Relaxed structures: NiSn with Co on 1 of 10 Ni sites and Al on 2 of 10 Sn sites

The cell and atoms relaxed within their starting symmetry. The learned potential PET-MAD chose the sites of any additives.

The crystal (Al2CoNi9Sn8), relaxed in r2SCAN:
{"group": "P-1", "cell": {"a": 6.356, "b": 6.698, "c": 8.376, "alpha": 66.92, "beta": 87.18, "gamma": 89.74}, "sites": [["Al", "2i", 0.0463, 0.8111, 0.2024], ["Co", "1f", 0.5, 0, 0.5], ["Ni", "1g", 0, 0.5, 0.5], ["Ni", "2i", 0.0943, 0.8137, 0.9071], ["Ni", "2i", 0.1983, 0.0893, 0.2941], ["Ni", "2i", 0.2941, 0.3999, 0.6997], ["Ni", "2i", 0.3898, 0.6997, 0.1038], ["Sn", "2i", 0.1494, 0.7887, 0.5992], ["Sn", "2i", 0.2459, 0.4158, 0.998], ["Sn", "2i", 0.347, 0.3806, 0.3979], ["Sn", "2i", 0.4458, 0.0183, 0.8006]]}
